Relaxed surfaces of Sc2SiS (Cmcm)

Miller indices refer to the conventional cell with roughly a = 3.8 Å, b = 20.4 Å, c = 3.7 Å. A slab's termination, or an adsorbate's site, needn't be the most stable one. Unless it was free, the lattice is the bulk crystal's, which may come from another functional.

A (010) slab (4 S, 8 Sc and 4 Si atoms), relaxed in r2SCAN:
16
Lattice="3.6967 0 0 0 3.8099 0 0 0 32.8759" pbc="T T F"
S 0.924 0 7.372
Sc 2.773 1.905 7.854
Sc 0.924 0 9.985
Si 2.773 1.905 10.527
Si 0.924 1.905 12.194
Sc 2.773 0 12.706
Sc 0.924 1.905 14.974
S 2.773 0 15.252
S 0.924 1.905 17.623
Sc 2.773 0 17.902
Sc 0.924 1.905 20.17
Si 2.773 0 20.682
Si 0.924 0 22.348
Sc 2.773 1.905 22.891
Sc 0.924 0 25.022
S 2.773 1.905 25.504
